Relaxed structures from a DFT study of the reaction CH3* → CH2* + H* (decomposition of an adsorbed fragment; the group's H moves to a surface N atom that is three or more bonds from its site, and its C atom bonds to a surface Ga atom that is two bonds from its site) at two bonded surface atoms (Ga-CH3 and N-H) on otherwise clean GaN(10-10)

They can include metastable forms and reference structures, such as a clean host or a free molecule. Learned potentials proposed many of the starting structures, and made any amorphous part.

A slab (CGa48H20N48), relaxed in r2SCAN+rVV10 with the first 48 atoms held:
117
Lattice="12.7076 0 0 0 10.3482 0 0 0 22.5" pbc="T T F"
H 0 4.658 6
H 3.177 4.658 6
H 6.354 4.658 6
H 9.531 4.658 6
H 0 9.832 6
H 3.177 9.832 6
H 6.354 9.832 6
H 9.531 9.832 6
H 0 2.281 6.529
H 3.177 2.281 6.529
H 6.354 2.281 6.529
H 9.531 2.281 6.529
H 0 7.455 6.529
H 3.177 7.455 6.529
H 6.354 7.455 6.529
H 9.531 7.455 6.529
Ga 0 0 7.483
Ga 3.177 0 7.483
Ga 6.354 0 7.483
Ga 9.531 0 7.483
N 0 1.949 7.483
N 3.177 1.949 7.483
N 6.354 1.949 7.483
N 9.531 1.949 7.483
Ga 0 5.174 7.483
Ga 3.177 5.174 7.483
Ga 6.354 5.174 7.483
Ga 9.531 5.174 7.483
N 0 7.123 7.483
N 3.177 7.123 7.483
N 6.354 7.123 7.483
N 9.531 7.123 7.483
Ga 1.589 2.587 8.4
Ga 4.765 2.587 8.4
Ga 7.942 2.587 8.4
Ga 11.119 2.587 8.4
N 1.589 4.536 8.4
N 4.765 4.536 8.4
N 7.942 4.536 8.4
N 11.119 4.536 8.4
Ga 1.589 7.761 8.4
Ga 4.765 7.761 8.4
Ga 7.942 7.761 8.4
Ga 11.119 7.761 8.4
N 1.589 9.71 8.4
N 4.765 9.71 8.4
N 7.942 9.71 8.4
N 11.119 9.71 8.4
N 1.598 1.932 10.224
N 4.765 1.922 10.213
N 7.933 1.932 10.224
N 11.119 1.926 10.222
Ga 1.588 5.128 10.243
Ga 4.765 5.138 10.233
Ga 7.943 5.128 10.243
Ga 11.119 5.131 10.249
N 1.588 7.094 10.22
N 4.765 7.1 10.221
N 7.942 7.094 10.22
N 11.119 7.096 10.221
Ga 1.588 10.317 10.243
Ga 4.765 10.311 10.243
Ga 7.943 10.316 10.243
Ga 11.119 10.308 10.246
Ga 0.005 2.584 11.108
Ga 3.202 2.569 11.145
Ga 6.329 2.568 11.144
Ga 9.525 2.584 11.108
Ga 0 7.761 11.107
Ga 3.173 7.771 11.098
Ga 6.357 7.771 11.098
Ga 9.531 7.761 11.107
N 0.003 4.522 11.169
N 3.189 4.516 11.159
N 6.341 4.516 11.159
N 9.528 4.522 11.169
N 0.001 9.697 11.162
N 3.175 9.7 11.158
N 6.356 9.7 11.158
N 9.53 9.697 11.162
N 0 1.907 13
N 3.202 1.929 12.998
N 6.329 1.929 12.998
N 9.53 1.907 13
Ga 3.141 5.124 13.021
Ga 6.39 5.124 13.021
N 0.002 7.077 12.999
N 3.174 7.069 12.99
N 6.357 7.069 12.99
N 9.529 7.077 12.999
Ga 0.002 5.129 13.096
Ga 9.529 5.129 13.095
Ga 0 10.309 13.087
Ga 3.173 10.334 13.079
Ga 6.357 10.334 13.079
Ga 9.531 10.309 13.087
Ga 1.606 2.71 13.629
Ga 7.925 2.71 13.629
Ga 11.119 2.725 13.636
Ga 1.591 7.906 13.63
Ga 4.765 7.91 13.592
Ga 7.94 7.906 13.63
Ga 11.119 7.899 13.634
N 1.597 4.509 13.898
N 4.765 4.503 13.859
N 7.933 4.509 13.898
N 11.119 4.516 13.899
N 1.592 9.694 13.888
N 4.765 9.686 13.857
N 7.939 9.693 13.888
N 11.119 9.689 13.89
Ga 4.766 2.524 14.05
H 4.766 4.824 14.828
C 4.769 2.066 15.949
H 4.769 0.984 16.078
H 3.889 2.479 16.449
H 5.652 2.479 16.443

A slab (CGa48H20N48), relaxed in r2SCAN+rVV10 with the first 48 atoms held:
117
Lattice="12.7076 0 0 0 10.3482 0 0 0 22.5" pbc="T T F"
H 0 4.658 6
H 3.177 4.658 6
H 6.354 4.658 6
H 9.531 4.658 6
H 0 9.832 6
H 3.177 9.832 6
H 6.354 9.832 6
H 9.531 9.832 6
H 0 2.281 6.529
H 3.177 2.281 6.529
H 6.354 2.281 6.529
H 9.531 2.281 6.529
H 0 7.455 6.529
H 3.177 7.455 6.529
H 6.354 7.455 6.529
H 9.531 7.455 6.529
Ga 0 0 7.483
Ga 3.177 0 7.483
Ga 6.354 0 7.483
Ga 9.531 0 7.483
N 0 1.949 7.483
N 3.177 1.949 7.483
N 6.354 1.949 7.483
N 9.531 1.949 7.483
Ga 0 5.174 7.483
Ga 3.177 5.174 7.483
Ga 6.354 5.174 7.483
Ga 9.531 5.174 7.483
N 0 7.123 7.483
N 3.177 7.123 7.483
N 6.354 7.123 7.483
N 9.531 7.123 7.483
Ga 1.589 2.587 8.4
Ga 4.765 2.587 8.4
Ga 7.942 2.587 8.4
Ga 11.119 2.587 8.4
N 1.589 4.536 8.4
N 4.765 4.536 8.4
N 7.942 4.536 8.4
N 11.119 4.536 8.4
Ga 1.589 7.761 8.4
Ga 4.765 7.761 8.4
Ga 7.942 7.761 8.4
Ga 11.119 7.761 8.4
N 1.589 9.71 8.4
N 4.765 9.71 8.4
N 7.942 9.71 8.4
N 11.119 9.71 8.4
N 1.594 1.926 10.214
N 4.769 1.922 10.204
N 7.937 1.925 10.212
N 11.116 1.925 10.219
Ga 4.773 5.149 10.234
Ga 11.11 5.139 10.245
Ga 1.601 5.156 10.237
N 1.597 7.106 10.221
N 4.763 7.095 10.211
N 7.93 7.102 10.223
N 11.12 7.099 10.229
Ga 1.596 10.303 10.24
Ga 4.773 10.306 10.232
Ga 7.935 10.303 10.244
Ga 11.111 10.303 10.245
Ga 7.935 5.145 10.252
Ga 0 2.576 11.08
Ga 3.204 2.583 11.102
Ga 6.339 2.589 11.122
Ga 9.518 2.584 11.101
Ga 0.01 7.765 11.106
Ga 9.513 7.756 11.117
N 3.192 9.681 11.147
N 0.02 4.518 11.174
N 3.182 4.524 11.19
N 6.335 4.528 11.18
N 9.53 4.524 11.178
Ga 3.212 7.737 11.168
Ga 6.318 7.731 11.184
N 0.001 9.701 11.157
N 6.34 9.677 11.153
N 9.527 9.695 11.164
N 3.171 1.923 12.924
N 6.376 1.914 12.93
N 9.531 1.906 12.992
N 12.688 1.913 12.986
Ga 3.248 5.186 13.025
Ga 12.647 5.167 13.027
N 0.003 7.092 13.018
N 3.2 7.096 13.014
N 6.305 7.094 13.027
N 9.528 7.084 13.014
Ga 3.167 10.303 12.996
Ga 6.387 10.309 13.007
Ga 9.515 5.145 13.111
Ga 6.372 5.163 13.071
Ga 9.518 10.302 13.09
Ga 12.701 10.295 13.074
Ga 1.601 2.616 13.571
Ga 7.923 2.72 13.607
Ga 11.098 2.73 13.626
Ga 1.635 7.911 13.627
Ga 7.891 7.879 13.643
Ga 11.107 7.911 13.642
N 4.763 4.358 13.936
N 1.595 4.486 13.89
N 7.931 4.508 13.914
N 11.127 4.521 13.914
N 1.598 9.712 13.869
N 7.933 9.681 13.884
N 11.118 9.703 13.894
Ga 4.787 2.354 14.003
N 4.768 9.947 13.981
Ga 4.771 7.798 14.506
H 1.574 4.738 14.878
H 4.789 4.763 14.875
C 4.763 0.617 15.092
H 3.875 0.504 15.72
H 5.645 0.502 15.728

A slab (CGa48H20N48), relaxed in r2SCAN+rVV10 with the first 48 atoms held:
117
Lattice="12.7076 0 0 0 10.3482 0 0 0 22.5" pbc="T T F"
H 0 4.658 6
H 3.177 4.658 6
H 6.354 4.658 6
H 9.531 4.658 6
H 0 9.832 6
H 3.177 9.832 6
H 6.354 9.832 6
H 9.531 9.832 6
H 0 2.281 6.529
H 3.177 2.281 6.529
H 6.354 2.281 6.529
H 9.531 2.281 6.529
H 0 7.455 6.529
H 3.177 7.455 6.529
H 6.354 7.455 6.529
H 9.531 7.455 6.529
Ga 0 0 7.483
Ga 3.177 0 7.483
Ga 6.354 0 7.483
Ga 9.531 0 7.483
N 0 1.949 7.483
N 3.177 1.949 7.483
N 6.354 1.949 7.483
N 9.531 1.949 7.483
Ga 0 5.174 7.483
Ga 3.177 5.174 7.483
Ga 6.354 5.174 7.483
Ga 9.531 5.174 7.483
N 0 7.123 7.483
N 3.177 7.123 7.483
N 6.354 7.123 7.483
N 9.531 7.123 7.483
Ga 1.589 2.587 8.4
Ga 4.765 2.587 8.4
Ga 7.942 2.587 8.4
Ga 11.119 2.587 8.4
N 1.589 4.536 8.4
N 4.765 4.536 8.4
N 7.942 4.536 8.4
N 11.119 4.536 8.4
Ga 1.589 7.761 8.4
Ga 4.765 7.761 8.4
Ga 7.942 7.761 8.4
Ga 11.119 7.761 8.4
N 1.589 9.71 8.4
N 4.765 9.71 8.4
N 7.942 9.71 8.4
N 11.119 9.71 8.4
N 1.574 1.924 10.192
N 4.78 1.924 10.192
N 7.925 1.939 10.248
N 11.137 1.939 10.248
Ga 1.58 5.136 10.228
Ga 4.774 5.136 10.228
N 1.58 7.094 10.218
N 4.774 7.094 10.218
N 7.94 7.092 10.223
N 11.121 7.092 10.223
Ga 1.584 10.317 10.237
Ga 4.769 10.317 10.237
Ga 7.942 10.321 10.249
Ga 11.12 10.321 10.249
Ga 7.942 5.121 10.25
Ga 11.12 5.121 10.25
Ga 3.177 2.563 11.075
Ga 9.531 2.582 11.127
N 3.177 4.52 11.136
Ga 3.177 7.761 11.079
Ga 6.358 7.777 11.104
Ga 9.531 7.762 11.108
Ga 12.703 7.777 11.104
N 3.177 9.676 11.124
Ga 0.048 2.56 11.185
Ga 6.305 2.56 11.186
N 0.017 4.51 11.174
N 6.337 4.51 11.174
N 9.531 4.524 11.179
N 0 9.71 11.171
N 6.354 9.71 11.171
N 9.531 9.699 11.166
N 3.177 1.909 12.806
N 9.531 1.918 13.027
Ga 3.177 5.12 12.958
Ga 6.388 5.119 13.036
Ga 12.673 5.119 13.036
N 0.003 7.068 12.998
N 3.177 7.059 12.982
N 6.351 7.068 12.998
N 9.531 7.077 13.003
Ga 3.177 10.347 13.011
N 0.084 1.94 13.1
N 6.269 1.941 13.1
Ga 9.531 5.125 13.107
Ga 0.009 10.342 13.106
Ga 6.345 10.342 13.106
Ga 9.531 10.316 13.093
Ga 1.594 7.92 13.593
Ga 4.76 7.92 13.593
Ga 7.94 7.907 13.63
Ga 11.122 7.906 13.63
Ga 7.908 2.708 13.663
Ga 11.154 2.708 13.663
N 1.6 4.493 13.865
N 4.754 4.493 13.865
N 7.934 4.512 13.911
N 11.128 4.512 13.911
N 1.609 9.695 13.861
N 4.744 9.695 13.861
N 7.937 9.694 13.891
N 11.124 9.694 13.891
Ga 1.789 2.504 14.047
Ga 4.565 2.504 14.047
H 1.618 4.83 14.828
H 4.736 4.83 14.828
C 3.177 2.243 15.513
H 3.177 1.223 15.9
H 3.176 2.937 16.357
